Relaxed structures from a DFT study of a Si dangling bond (backed by three O) near the interface of SiO2 on Si(111) (model 2)

They can include metastable forms and reference structures, such as a clean host or a free molecule. Learned potentials proposed many of the starting structures, and made any amorphous part.

A periodic cell (H3O84Si183, charge -1), relaxed in HSE06:
270
Lattice="11.5491 0 0 0 13.3358 0 0.6041 -0.0856 30.1759" pbc="T T T"
Si 2.179 3.255 0.805
Si 4.114 13.332 0.758
Si 0.046 0.018 0.874
Si 9.831 3.326 0.943
Si 4.007 6.668 0.852
Si 0.196 6.865 0.914
Si 5.978 9.893 0.852
Si 6.021 3.3 1.002
Si 7.866 6.618 1.024
Si 2.007 9.972 0.997
Si 9.945 9.934 1.081
Si 7.831 0.012 1.158
Si 2.071 5.531 1.543
Si 2.088 12.268 1.494
Si 4.005 8.88 1.647
Si 0.218 2.221 1.661
Si 4.076 2.178 1.683
Si 5.914 5.534 1.717
Si 9.862 5.579 1.652
Si 7.92 8.859 1.712
Si 5.915 12.129 1.705
Si 9.78 12.181 1.779
Si 7.928 2.246 1.858
Si 0.222 8.891 2.086
Si 2.104 12.232 3.925
Si 0.204 2.209 4.03
Si 4.043 2.184 4.041
Si 2.096 5.526 3.955
Si 9.836 5.551 4.029
Si 4.029 8.879 4.022
Si 5.933 5.544 4.064
Si 7.896 8.879 4.069
Si 5.925 12.169 4.059
Si 9.802 12.198 4.114
Si 7.896 2.224 4.17
Si 0.201 8.87 4.348
Si 2.114 1.08 4.821
Si 5.953 1.068 4.847
Si 0.195 4.427 4.822
Si 4.008 4.419 4.813
Si 5.95 7.772 4.831
Si 3.986 11.099 4.818
Si 9.834 1.096 4.867
Si 7.888 4.468 4.854
Si 2.156 7.715 4.87
Si 9.781 7.74 4.912
Si 0.211 11.148 4.881
Si 7.865 11.091 4.862
Si 2.118 1.075 7.189
Si 5.955 1.072 7.199
Si 9.826 1.087 7.217
Si 0.198 4.42 7.184
Si 4.024 4.421 7.18
Si 7.887 4.448 7.206
Si 2.141 7.734 7.214
Si 9.791 7.744 7.25
Si 5.953 7.768 7.192
Si 0.204 11.126 7.222
Si 4.017 11.098 7.18
Si 7.879 11.091 7.205
Si 0.196 -0.008 8.024
Si 2.114 3.296 7.978
Si 5.957 3.307 7.954
Si 9.812 3.317 7.972
Si 0.195 6.639 7.978
Si 4.048 6.636 8.001
Si 7.857 6.655 8.021
Si 2.112 9.974 7.973
Si 5.945 9.991 7.973
Si 9.816 9.991 7.973
Si 4.034 13.306 8.006
Si 7.885 13.31 7.987
Si 2.123 3.286 10.337
Si 5.963 3.302 10.315
Si 9.815 3.304 10.325
Si 11.746 6.64 10.328
Si 4.035 6.653 10.348
Si 2.118 9.987 10.32
Si 5.963 9.992 10.328
Si 9.821 9.988 10.327
Si 7.882 13.3 10.343
Si 11.742 -0.025 10.369
Si 7.862 6.651 10.364
Si 4.048 13.303 10.372
Si 4.055 2.195 11.146
Si 7.886 2.187 11.107
Si 11.733 2.194 11.131
Si 2.116 5.509 11.104
Si 5.933 5.516 11.118
Si 9.806 5.533 11.079
Si 4.039 8.895 11.114
Si 7.89 8.886 11.114
Si 11.747 8.872 11.096
Si 2.116 12.195 11.146
Si 9.805 12.203 11.14
Si 5.968 12.189 11.179
Si 9.802 5.529 13.415
Si 11.766 8.876 13.441
Si 4.078 2.191 13.514
Si 7.894 2.179 13.461
Si 11.735 2.18 13.482
Si 2.112 5.5 13.451
Si 5.907 5.519 13.458
Si 4.042 8.931 13.463
Si 7.905 8.88 13.467
Si 2.117 12.195 13.503
Si 9.802 12.199 13.498
Si 5.978 12.171 13.56
Si 2.135 1.092 14.246
Si 7.858 4.423 14.152
Si 11.707 4.407 14.202
Si 2.152 7.736 14.166
Si 9.843 7.75 14.182
Si 5.948 7.764 14.161
Si 6.003 1.061 14.324
Si 9.805 1.085 14.308
Si 4.004 4.404 14.338
Si 11.724 11.091 14.269
Si 4.016 11.132 14.394
Si 7.921 11.065 14.364
Si 11.667 4.399 16.535
Si 7.808 4.452 16.467
Si 2.197 7.734 16.483
Si 9.912 7.717 16.512
Si 5.959 7.795 16.479
Si 2.152 1.096 16.592
Si 11.733 11.079 16.621
Si 6.068 1.047 16.698
Si 9.796 1.087 16.688
Si 3.978 4.387 16.733
Si 7.974 10.99 16.752
Si 3.988 11.158 16.803
Si 7.903 6.688 17.159
Si 9.673 3.378 17.339
Si 11.853 6.602 17.258
Si 5.945 9.979 17.345
Si 11.778 -0.001 17.359
Si 1.958 3.283 17.419
Si 5.973 3.303 17.375
Si 4.104 6.66 17.386
Si 2.045 9.891 17.39
Si 9.927 9.834 17.511
Si 4.084 0.136 17.554
Si 7.962 13.195 17.577
O 7.851 6.714 18.79
H 6.097 3.372 18.859
O 1.647 9.483 18.916
O 11.844 0.149 18.995
O 1.631 3.221 19.038
O 9.406 3.624 18.955
O 4.232 6.79 19.026
O 4.209 0.682 19.123
Si 0.533 6.64 19.587
Si 5.542 9.752 19.619
O 2.157 11.762 19.702
Si 10.153 9.077 19.799
O 3.97 9.842 19.802
Si 8.26 13.269 19.97
O 9.021 1.325 20.122
Si 7.561 7.573 20.108
O 10.941 7.68 20.052
O 6.15 8.334 20.136
O 11.821 5.157 20.223
O 1.955 7.097 20.205
Si 1.216 12.942 20.22
O 8.647 8.748 20.302
Si 9.509 2.82 20.351
Si 0.813 3.631 20.375
Si 2.361 10.147 20.352
Si 3.486 6.69 20.453
O 6.29 10.912 20.479
Si 3.809 0.66 20.703
O 11.072 2.736 20.73
O 9.168 12.143 20.71
O 6.885 0.04 20.835
O 2.204 0.747 20.821
O 10.788 10.165 20.798
O 3.572 5.132 20.888
O 7.565 6.447 21.251
O 4.401 12.619 21.305
Si 5.944 12.183 21.394
O 11.72 12.569 21.389
O 8.58 3.458 21.506
Si 10.467 11.574 21.495
O 4.455 1.83 21.631
O 1.796 3.407 21.638
O 4.088 7.468 21.736
Si 2.833 4.507 22.177
O 1.872 5.651 22.848
Si 7.565 6.46 22.848
O 6.229 11.88 22.95
Si 4.874 2.514 23.041
O 6.488 2.706 23.033
Si 7.921 3.459 22.983
O 5.075 9.489 23.033
O 3.981 3.884 23.136
Si 4.809 7.899 23.099
O 10.243 11.351 23.077
O 8.907 7.225 23.295
O 7.611 4.971 23.432
O 6.221 7.164 23.365
O 11.028 4.558 23.657
Si 0.669 5.64 23.919
Si 5.896 10.601 23.861
O 9.031 2.867 24.028
O 11.438 7.067 24.13
O 7.322 9.977 24.279
O 4.519 1.694 24.396
O 3.92 7.537 24.415
Si 9.889 7.41 24.544
Si 10.441 3.397 24.642
Si 10.697 11.592 24.6
O 11.573 2.259 24.726
O 11.365 13.046 24.799
O 9.599 8.883 25.117
O 4.99 11.057 25.117
O 11.796 10.53 25.157
O 2.246 0.826 25.291
O 1.436 5.128 25.252
Si 0.63 0.952 25.439
Si 8.461 9.994 25.403
O 9.309 11.381 25.448
O 9.438 6.418 25.737
Si 3.705 1.387 25.757
Si 3.903 7.54 26.026
O 10.215 3.992 26.153
O 2.583 10.804 26.251
Si 4.162 10.542 26.404
O 2.41 7.186 26.537
O 4.377 8.963 26.607
Si 1.025 10.56 26.572
O 4.608 0.385 26.663
O 3.461 2.68 26.703
Si 1.58 5.814 26.698
O 4.903 6.455 26.681
Si 10.167 5.472 26.808
O 7.617 9.744 26.768
O 11.89 1.028 27.03
O 11.62 6.053 27.195
O 0.759 9.211 27.446
O 12.02 11.78 27.463
O 6.967 12.796 27.6
O 2.345 4.835 27.708
O 4.75 11.337 27.68
O 9.737 13.102 27.688
Si 5.339 12.839 27.808
Si 11.338 13.157 27.942
Si 3.415 3.66 27.973
Si 5.313 5.9 28.137
O 4.883 4.334 28.186
O 9.345 5.531 28.2
O 6.89 6.115 28.312
Si 7.884 9.604 28.35
Si 8.384 12.568 28.38
O 8.647 8.168 28.495
O 8.641 10.992 28.745
Si 8.317 6.608 28.89
H 9.865 3.799 29.021
Si 0.798 8.962 29.042
O 4.953 0.028 29.296
O 2.945 2.943 29.345
O 4.584 6.66 29.371
O 6.612 9.58 29.369
O 11.804 0.048 29.46
O 10.391 3.134 29.477
O 0.794 7.393 29.528
O 2.176 9.653 29.585
O 8.267 0.106 29.717
H 6.733 3.176 29.695
O 11.033 9.691 29.676

A periodic cell (H7O168Si366, charge +1), relaxed in HSE06:
541
Lattice="11.5491 13.3358 0 -11.5491 13.3358 0 0.6041 -0.0856 30.1759" pbc="T T T"
Si -7.442 13.341 0.737
Si 2.172 3.254 0.823
Si 4.107 13.33 0.785
Si 2.179 16.585 0.816
Si -1.72 3.319 0.946
Si 4.006 6.664 0.875
Si 0.19 6.863 0.921
Si -5.584 9.891 0.868
Si 5.976 9.89 0.865
Si -11.507 13.349 0.864
Si 0.048 13.347 0.891
Si -1.717 16.652 0.949
Si 4.003 19.994 0.858
Si 0.19 20.195 0.92
Si -3.692 6.616 1.036
Si 2.007 9.967 1.006
Si -5.528 16.633 1.004
Si 6.019 16.631 1.009
Si -3.682 19.945 1.04
Si 2.005 23.301 0.992
Si -1.609 9.932 1.085
Si -1.607 23.266 1.085
Si -3.724 13.342 1.157
Si 7.824 13.346 1.168
Si -9.461 12.265 1.474
Si 2.087 12.262 1.507
Si 2.069 18.862 1.549
Si 2.068 5.53 1.555
Si -1.691 5.575 1.648
Si 0.216 2.212 1.659
Si -7.55 8.871 1.651
Si -3.633 8.859 1.714
Si 4.006 8.877 1.656
Si -5.645 12.133 1.697
Si 5.914 12.125 1.718
Si -7.473 15.513 1.681
Si 4.077 15.513 1.696
Si 0.222 15.551 1.666
Si -5.633 18.864 1.727
Si -1.685 18.905 1.658
Si 5.91 18.864 1.725
Si -3.628 22.189 1.717
Si -1.772 12.178 1.782
Si 9.78 12.179 1.774
Si -3.621 15.576 1.856
Si 7.929 15.58 1.862
Si 0.22 8.89 2.089
Si 0.223 22.225 2.086
Si -9.448 12.227 3.91
Si 2.101 12.226 3.933
Si 0.202 2.2 4.026
Si -1.717 5.546 4.026
Si 2.096 5.52 3.962
Si -7.526 8.873 4.024
Si 4.029 8.876 4.028
Si -7.508 15.515 4.038
Si 0.203 15.539 4.034
Si -1.713 18.88 4.034
Si 2.093 18.857 3.961
Si -3.657 8.877 4.069
Si -5.632 12.169 4.052
Si -1.753 12.194 4.116
Si 5.925 12.165 4.067
Si 9.801 12.196 4.109
Si 4.042 15.518 4.051
Si -5.614 18.873 4.071
Si 5.93 18.875 4.071
Si -3.652 22.21 4.072
Si -3.655 15.555 4.168
Si 7.895 15.558 4.173
Si 0.2 22.203 4.348
Si 0.198 8.866 4.35
Si 0.193 4.418 4.812
Si -5.599 7.77 4.829
Si 5.954 7.768 4.83
Si -7.566 11.095 4.809
Si 3.987 11.095 4.819
Si -9.434 14.407 4.809
Si -5.597 14.402 4.841
Si 2.115 14.412 4.821
Si 5.956 14.402 4.845
Si -7.537 17.747 4.814
Si 0.196 17.756 4.826
Si 4.007 17.752 4.819
Si -3.661 4.465 4.855
Si -1.769 7.735 4.906
Si 2.157 7.712 4.867
Si -3.691 11.09 4.852
Si 0.208 11.143 4.879
Si 7.869 11.088 4.856
Si -1.716 14.428 4.863
Si 9.835 14.428 4.863
Si -3.659 17.797 4.857
Si 2.154 21.047 4.87
Si -1.764 21.07 4.91
Si 0.212 24.482 4.873
Si -3.664 4.446 7.207
Si 0.197 4.408 7.17
Si -1.762 7.74 7.242
Si 2.142 7.728 7.208
Si -5.599 7.765 7.189
Si 5.957 7.763 7.189
Si -7.535 11.095 7.173
Si -3.678 11.091 7.194
Si 0.201 11.121 7.219
Si 4.019 11.095 7.178
Si 7.884 11.089 7.196
Si -9.433 14.401 7.176
Si -5.599 14.408 7.191
Si -1.727 14.421 7.211
Si 2.116 14.407 7.187
Si 5.956 14.408 7.194
Si 9.827 14.421 7.211
Si -7.519 17.747 7.18
Si 0.198 17.748 7.188
Si -3.66 17.779 7.21
Si 4.021 17.753 7.184
Si -1.756 21.075 7.247
Si 2.137 21.068 7.213
Si 0.203 24.462 7.217
Si 0.194 6.627 7.95
Si -1.736 3.314 7.965
Si 2.116 3.285 7.957
Si 4.053 6.629 7.988
Si -3.692 6.653 8.015
Si -5.605 9.989 7.964
Si -1.74 9.99 7.955
Si 2.115 9.969 7.96
Si 5.954 9.989 7.957
Si -11.353 13.327 8.02
Si -7.515 13.304 7.995
Si -3.67 13.311 7.969
Si 0.194 13.325 8.013
Si 4.039 13.306 7.993
Si 7.889 13.309 7.972
Si -5.584 16.636 7.962
Si -1.735 16.646 7.974
Si 2.114 16.624 7.979
Si 5.957 16.641 7.953
Si -3.687 19.988 8.018
Si 0.196 19.969 7.973
Si 4.047 19.97 7.994
Si -1.729 23.323 7.963
Si 2.112 23.31 7.965
Si -1.734 3.303 10.319
Si 2.127 3.272 10.312
Si 0.195 6.622 10.292
Si 4.041 6.641 10.333
Si -5.589 9.991 10.319
Si -1.74 9.989 10.306
Si 2.123 9.978 10.304
Si 5.977 9.992 10.308
Si -3.68 13.305 10.321
Si 7.887 13.303 10.323
Si -5.571 16.629 10.329
Si -1.732 16.633 10.328
Si 2.12 16.612 10.34
Si 5.96 16.636 10.314
Si 0.197 19.969 10.322
Si 4.03 19.986 10.34
Si -1.726 23.321 10.317
Si 2.117 23.325 10.312
Si -3.692 6.649 10.359
Si -7.505 13.303 10.361
Si 0.186 13.309 10.356
Si 4.053 13.305 10.355
Si 11.739 13.315 10.368
Si -3.682 19.984 10.362
Si 0.19 8.855 11.032
Si 0.19 2.202 11.127
Si -1.743 5.533 11.065
Si 2.117 5.492 11.063
Si -3.661 8.886 11.105
Si 4.059 8.889 11.076
Si 7.897 8.886 11.108
Si -9.434 12.2 11.136
Si -1.761 12.211 11.108
Si 2.121 12.195 11.105
Si 9.803 12.201 11.126
Si -7.488 15.529 11.139
Si -3.644 15.509 11.13
Si 0.184 15.52 11.136
Si 4.057 15.525 11.149
Si 7.889 15.521 11.096
Si -5.606 18.849 11.112
Si 2.116 18.837 11.095
Si -1.739 18.863 11.076
Si 5.929 18.852 11.108
Si 0.202 22.204 11.079
Si 4.039 22.23 11.1
Si -5.584 12.19 11.162
Si 5.98 12.193 11.151
Si -1.754 5.533 13.4
Si 2.113 5.471 13.404
Si 0.201 8.847 13.361
Si 4.075 8.917 13.419
Si 7.897 15.516 13.449
Si 2.11 18.82 13.439
Si -1.743 18.857 13.411
Si 5.896 18.854 13.447
Si 0.22 22.207 13.421
Si 4.04 22.263 13.447
Si 0.192 2.198 13.483
Si -3.652 8.882 13.46
Si 7.916 8.882 13.464
Si -9.442 12.21 13.494
Si -5.581 12.18 13.543
Si -1.783 12.214 13.461
Si 2.114 12.199 13.453
Si 6 12.185 13.527
Si 9.794 12.201 13.484
Si -7.465 15.529 13.509
Si -3.619 15.489 13.499
Si 0.184 15.502 13.492
Si 4.077 15.52 13.522
Si -5.626 18.847 13.452
Si 2.16 7.72 14.024
Si 0.147 11.075 14.103
Si 7.852 17.763 14.126
Si 2.154 21.059 14.135
Si 0.152 4.431 14.211
Si -5.604 7.763 14.153
Si -1.709 7.75 14.17
Si 5.974 7.753 14.166
Si -9.411 14.442 14.249
Si 2.131 14.412 14.246
Si -3.678 17.743 14.151
Si 0.16 17.733 14.203
Si -1.694 21.082 14.17
Si 0.168 24.427 14.236
Si 4.014 4.41 14.32
Si 4.036 11.136 14.298
Si -5.539 14.4 14.323
Si 6.013 14.401 14.324
Si 9.818 14.424 14.283
Si 4.002 17.736 14.339
Si -7.539 11.136 14.36
Si -3.647 11.07 14.35
Si 7.922 11.067 14.37
Si -1.7 14.39 14.393
Si 2.259 7.718 16.315
Si 0.129 11.04 16.411
Si 7.802 17.794 16.435
Si 2.209 21.026 16.448
Si -1.648 7.736 16.51
Si -5.593 7.784 16.471
Si 6.017 7.776 16.494
Si 0.119 17.719 16.536
Si -3.713 17.75 16.463
Si -1.614 21.052 16.497
Si 0.117 4.448 16.561
Si 2.148 14.407 16.599
Si -9.394 14.467 16.6
Si 0.156 24.423 16.584
Si 3.992 4.399 16.717
Si -3.62 11.018 16.744
Si 4.036 11.215 16.688
Si -5.474 14.397 16.697
Si 6.105 14.403 16.704
Si 9.835 14.44 16.657
Si 3.971 17.709 16.738
Si 7.98 11.017 16.776
Si -7.563 11.187 16.764
Si -1.661 14.345 16.828
Si 2.075 9.932 17.007
Si -3.647 6.679 17.161
Si 0.366 6.694 17.209
Si -3.579 19.98 17.172
Si 2.038 23.216 17.247
Si -1.891 3.389 17.319
Si 4.12 6.678 17.327
Si -5.637 9.969 17.346
Si 5.934 9.983 17.324
Si 0.315 19.924 17.257
Si 1.969 3.335 17.414
Si 0.357 13.129 17.427
Si 11.8 13.337 17.352
Si -5.568 16.65 17.381
Si 1.954 16.593 17.416
Si -1.851 16.674 17.37
Si 5.981 16.656 17.38
Si 4.115 19.981 17.396
Si -1.652 9.871 17.456
Si 4.11 13.508 17.522
Si -1.623 23.163 17.519
Si -3.597 13.205 17.609
Si 8.016 13.24 17.587
Si -7.459 13.507 17.552
O 1.659 9.632 18.594
O -3.735 6.701 18.794
O -3.553 19.98 18.811
O 1.673 22.854 18.828
O -2.273 3.57 18.92
H -5.459 16.721 18.867
H 6.113 16.727 18.863
O 0.309 0.086 19.002
O 1.641 3.346 19.039
O 4.064 6.919 18.977
O 0.726 12.642 18.974
O 1.604 16.468 19.028
O -2.157 16.959 18.975
O 4.228 20.145 19.039
O 4.147 13.947 19.128
O -7.373 14.019 19.137
Si 0.625 6.92 19.539
Si 5.614 9.662 19.596
Si -5.994 9.774 19.632
Si 0.551 19.96 19.584
Si -1.474 9.197 19.759
Si -1.376 22.407 19.808
O -9.397 11.761 19.888
O -0.535 7.885 20.035
O 6.195 8.21 20.001
Si 2.408 9.612 19.984
O 4.001 9.598 19.952
O -7.572 9.821 19.959
Si -3.387 13.307 20.003
Si 8.367 13.294 19.972
Si -4.017 7.559 20.111
O -2.537 14.65 20.146
Si -3.905 20.844 20.105
O -0.585 21.011 20.051
Si 2.412 23.511 20.113
O -5.408 8.362 20.164
O 0.33 18.472 20.218
O 1.958 20.482 20.209
O 0.611 5.478 20.26
O 2.075 7.852 20.331
O -2.929 8.741 20.266
Si -10.364 12.987 20.283
O 9.192 14.64 20.269
O -2.878 22.069 20.332
Si -2.06 2.877 20.359
Si 0.877 3.844 20.366
O -5.316 10.993 20.45
Si -2.055 16.154 20.371
Si 0.815 16.925 20.365
Si 3.555 6.926 20.49
O 6.353 10.753 20.527
Si 1.226 12.421 20.494
Si 3.479 20.011 20.465
O -0.499 3.095 20.692
O 9.212 12.09 20.667
Si 3.842 13.807 20.718
Si -7.762 14.057 20.719
O -0.487 16.054 20.727
O 3.347 5.386 20.845
O -0.874 10.254 20.81
O 1.878 10.908 20.774
O -2.576 12.154 20.82
O 6.955 13.298 20.787
O -4.774 13.466 20.84
O -9.376 14.141 20.819
O -0.684 23.489 20.797
O 2.26 13.578 20.899
O 3.537 18.447 20.863
O 4.51 12.424 21.189
O -4.001 6.45 21.26
O -3.971 19.766 21.282
Si 6.063 12.089 21.382
Si -5.665 12.239 21.412
O -7.214 12.672 21.352
H 1.919 23.05 21.404
O 0.162 25.916 21.448
Si 10.478 11.547 21.515
O -0.033 12.618 21.461
O -2.973 16.801 21.523
O 8.512 16.807 21.489
O 1.812 3.524 21.643
Si -1.276 11.605 21.591
O -7.129 15.244 21.621
O 1.82 16.656 21.602
O 4.403 14.981 21.677
O 4.232 7.54 21.794
O 4.065 20.792 21.752
Si 2.804 4.659 22.195
Si 2.83 17.78 22.155
O 1.871 18.912 22.838
O 1.844 5.763 22.908
Si -4.016 6.439 22.862
O -5.352 11.89 22.945
Si -3.91 19.803 22.882
O -6.505 9.499 23.012
O 6.304 11.883 22.956
Si 4.857 15.753 23.045
Si -6.692 15.948 23.024
O 6.47 15.955 23.002
O -5.076 16.084 23.026
Si -3.624 16.805 23.006
Si 7.871 16.773 22.979
O -7.507 17.381 23.029
O 5.099 9.531 23.104
O 10.238 11.307 23.083
O 3.995 17.142 23.073
Si 4.793 21.24 23.116
Si 4.916 7.937 23.204
O -1.427 11.315 23.159
O -2.655 7.163 23.313
O -2.546 20.55 23.269
O -5.339 7.186 23.37
O 6.333 7.226 23.43
O 7.506 18.275 23.418
O -3.91 18.318 23.468
O -0.528 4.575 23.672
O -0.517 17.879 23.682
Si -5.69 10.61 23.861
Si 5.944 10.643 23.922
Si 0.692 18.939 23.941
Si 0.638 5.667 23.982
O -2.522 16.189 24.039
O 9.013 16.222 24.009
O -0.055 20.387 24.145
O -0.145 7.089 24.185
O -4.263 9.997 24.282
O 7.357 9.985 24.308
O 3.972 7.52 24.443
O 4.501 14.987 24.42
O -7.103 15.167 24.377
O 3.905 20.892 24.428
Si -1.127 3.403 24.647
Si -1.708 7.399 24.584
Si -1.605 20.734 24.557
Si -0.838 24.915 24.608
O -0.006 2.253 24.709
Si -0.915 11.58 24.673
O 0.015 15.572 24.725
Si -1.111 16.716 24.664
O -0.233 13.032 24.821
O 11.376 13.038 24.76
O -2.017 8.877 25.119
O -6.612 11.064 25.097
O -1.921 22.203 25.125
O 0.269 23.851 25.139
O 0.208 10.518 25.175
O 5.023 11.107 25.156
O 1.426 5.124 25.284
O 2.223 14.127 25.297
O -9.315 14.182 25.279
O 1.473 18.442 25.265
Si 0.617 0.952 25.427
Si -3.151 9.983 25.436
Si 8.496 9.978 25.438
O -2.291 11.362 25.533
O 9.336 11.369 25.468
Si 0.608 14.268 25.456
O -2.091 19.731 25.722
O -2.151 6.406 25.773
Si 3.674 14.699 25.784
Si -7.868 14.771 25.755
Si 3.897 20.887 26.049
Si 3.913 7.541 26.065
O -1.346 3.992 26.158
O 2.577 10.787 26.205
O -1.338 17.307 26.171
O 2.565 24.158 26.275
Si -7.407 10.56 26.415
Si 4.156 10.558 26.418
O 2.406 7.194 26.531
O 2.405 20.52 26.547
O -7.187 8.981 26.616
O 4.389 8.977 26.599
Si 1.023 10.555 26.578
O -6.926 13.767 26.62
Si 1.009 23.888 26.581
Si 1.572 5.825 26.73
O 4.904 6.457 26.713
O 4.581 13.709 26.693
O -8.131 16.043 26.717
O 3.423 16.005 26.705
Si 1.589 19.14 26.714
O 4.904 19.804 26.686
Si -1.398 5.464 26.836
O -4.012 9.705 26.777
O 7.639 9.726 26.786
Si -1.38 18.793 26.818
O 0.315 1.018 27.012
O 0.328 14.365 27.043
O 0.055 6.064 27.198
O 0.074 19.375 27.186
O 0.746 22.538 27.448
O 0.414 25.107 27.44
O 0.767 9.211 27.454
O 0.49 11.789 27.457
O -4.581 12.823 27.576
O 6.942 12.775 27.613
O 2.341 4.864 27.746
O 4.708 11.337 27.713
O -6.8 11.379 27.66
O -1.807 13.089 27.701
O 9.705 13.117 27.691
O 2.347 18.169 27.731
Si 5.319 12.834 27.841
Si -6.208 12.882 27.784
Si 11.307 13.156 27.939
Si 3.4 3.673 28.001
Si -0.209 13.152 27.962
Si 3.412 16.985 27.981
Si 5.311 19.223 28.137
O -2.208 5.519 28.23
Si 5.318 5.892 28.168
O -6.672 17.665 28.201
O 4.885 17.656 28.159
O -2.205 18.865 28.203
O -4.66 6.101 28.31
O -4.654 19.443 28.329
Si -3.702 9.588 28.359
Si 7.893 9.598 28.376
Si -3.175 12.565 28.372
Si 8.364 12.568 28.395
O -2.92 8.162 28.498
O -2.895 21.498 28.516
O -2.939 10.981 28.716
O 8.641 10.994 28.757
Si -3.244 6.602 28.907
Si -3.227 19.936 28.91
H -1.713 3.759 29.028
H -1.701 17.094 29.023
Si 0.791 22.285 29.047
Si 0.798 8.961 29.054
O -6.601 13.401 29.272
O 4.944 13.366 29.322
O 2.929 2.945 29.36
O 4.586 6.657 29.392
O -4.963 9.57 29.385
O 6.612 9.578 29.379
O 11.797 13.377 29.448
O 2.957 16.269 29.356
O 4.581 19.972 29.375
O -1.156 3.116 29.479
O 0.795 7.39 29.532
O 0.265 13.372 29.473
O -1.146 16.454 29.481
O 0.784 20.716 29.529
O 2.178 9.651 29.592
O 2.175 22.974 29.58
O -0.519 9.693 29.679
O -3.296 13.426 29.715
O 8.242 13.442 29.728
H -4.813 16.516 29.697
H 6.727 16.51 29.701
O -0.519 23.022 29.68
